Relaxed structures from a DFT study of CH2C(O)O adsorbed on Rh(111)

They can include metastable forms and reference structures, such as a clean host or a free molecule. Learned potentials proposed many of the starting structures, and made any amorphous part.

A slab (C2H2O2Rh64), relaxed in rev-vdW-DF2 with the first 32 atoms held:
70
Lattice="10.7803 0 0 -5.3901 9.336 0 0 0 22.5" pbc="T T F"
Rh 0 1.556 6
Rh 2.695 1.556 6
Rh 5.39 1.556 6
Rh 8.085 1.556 6
Rh -1.347 3.89 6
Rh 1.347 3.89 6
Rh 4.043 3.89 6
Rh 6.738 3.89 6
Rh -2.695 6.224 6
Rh 0 6.224 6
Rh 2.695 6.224 6
Rh 5.39 6.224 6
Rh -4.043 8.558 6
Rh -1.348 8.558 6
Rh 1.348 8.558 6
Rh 4.043 8.558 6
Rh 1.347 0.778 8.2
Rh 4.043 0.778 8.2
Rh 6.738 0.778 8.2
Rh 9.433 0.778 8.2
Rh 0 3.112 8.2
Rh 2.695 3.112 8.2
Rh 5.39 3.112 8.2
Rh 8.085 3.112 8.2
Rh -1.347 5.446 8.2
Rh 1.347 5.446 8.2
Rh 4.043 5.446 8.2
Rh 6.738 5.446 8.2
Rh -2.695 7.78 8.2
Rh 0 7.78 8.2
Rh 2.695 7.78 8.2
Rh 5.39 7.78 8.2
Rh 0.002 0.003 10.358
Rh 2.7 0.006 10.392
Rh 5.374 0.009 10.397
Rh 8.073 0.004 10.362
Rh -1.35 2.337 10.36
Rh 1.361 2.326 10.379
Rh 4.04 2.327 10.392
Rh 6.719 2.331 10.382
Rh -0.003 4.669 10.36
Rh 2.693 4.665 10.358
Rh 5.381 4.666 10.361
Rh 8.08 4.671 10.357
Rh -4.045 7.011 10.361
Rh -1.354 7.019 10.382
Rh 1.338 7.01 10.362
Rh 4.037 7.005 10.361
Rh -0.024 1.564 12.524
Rh 8.097 1.563 12.523
Rh -1.358 3.896 12.527
Rh 1.329 3.907 12.524
Rh 4.028 3.932 12.523
Rh 6.737 3.907 12.521
Rh -2.71 6.216 12.521
Rh 0 6.21 12.523
Rh 2.689 6.228 12.524
Rh 5.383 6.228 12.528
Rh -4.086 8.549 12.522
Rh 1.377 8.541 12.531
Rh 4.036 8.561 12.524
Rh 2.643 1.585 12.632
Rh 5.406 1.577 12.579
Rh -1.357 8.533 12.579
O 5.173 1.437 14.617
O -1.343 8.804 14.618
C 4.045 0.775 14.659
C 2.78 1.499 14.758
H 1.945 0.915 15.156
H 2.86 2.513 15.162

A slab (C2H2O2Rh64), relaxed in rev-vdW-DF2 with the first 32 atoms held:
70
Lattice="10.7803 0 0 -5.3901 9.336 0 0 0 22.5" pbc="T T F"
Rh 0 1.556 6
Rh 2.695 1.556 6
Rh 5.39 1.556 6
Rh 8.085 1.556 6
Rh -1.347 3.89 6
Rh 1.347 3.89 6
Rh 4.043 3.89 6
Rh 6.738 3.89 6
Rh -2.695 6.224 6
Rh 0 6.224 6
Rh 2.695 6.224 6
Rh 5.39 6.224 6
Rh -4.043 8.558 6
Rh -1.348 8.558 6
Rh 1.348 8.558 6
Rh 4.043 8.558 6
Rh 1.347 0.778 8.2
Rh 4.043 0.778 8.2
Rh 6.738 0.778 8.2
Rh 9.433 0.778 8.2
Rh 0 3.112 8.2
Rh 2.695 3.112 8.2
Rh 5.39 3.112 8.2
Rh 8.085 3.112 8.2
Rh -1.347 5.446 8.2
Rh 1.347 5.446 8.2
Rh 4.043 5.446 8.2
Rh 6.738 5.446 8.2
Rh -2.695 7.78 8.2
Rh 0 7.78 8.2
Rh 2.695 7.78 8.2
Rh 5.39 7.78 8.2
Rh 5.377 -0.001 10.357
Rh 1.343 2.333 10.361
Rh 4.034 2.336 10.361
Rh 6.732 2.347 10.36
Rh 9.429 2.336 10.364
Rh -2.704 4.692 10.388
Rh -0.007 4.671 10.363
Rh 2.692 4.671 10.362
Rh 5.389 4.692 10.39
Rh -4.048 7.013 10.39
Rh -1.371 7 10.384
Rh 1.342 7.004 10.36
Rh 4.058 7 10.385
Rh -5.385 9.329 10.376
Rh -2.709 9.329 10.377
Rh 2.699 9.334 10.357
Rh -0.012 1.57 12.526
Rh 2.691 1.568 12.526
Rh 5.385 1.557 12.525
Rh 8.072 1.558 12.525
Rh -1.341 3.871 12.527
Rh 1.342 3.892 12.528
Rh 4.024 3.874 12.526
Rh 6.733 3.855 12.524
Rh 0.014 6.229 12.524
Rh 2.665 6.227 12.524
Rh -1.327 8.578 12.519
Rh 1.338 8.568 12.524
Rh 4.003 8.585 12.522
Rh -2.658 6.209 12.584
Rh 5.339 6.212 12.579
Rh -4.051 8.602 12.624
O -2.921 6.353 14.614
O 5.592 6.36 14.609
C 6.728 7.009 14.657
C -4.051 8.462 14.758
H -4.971 8.902 15.154
H -3.129 8.9 15.152
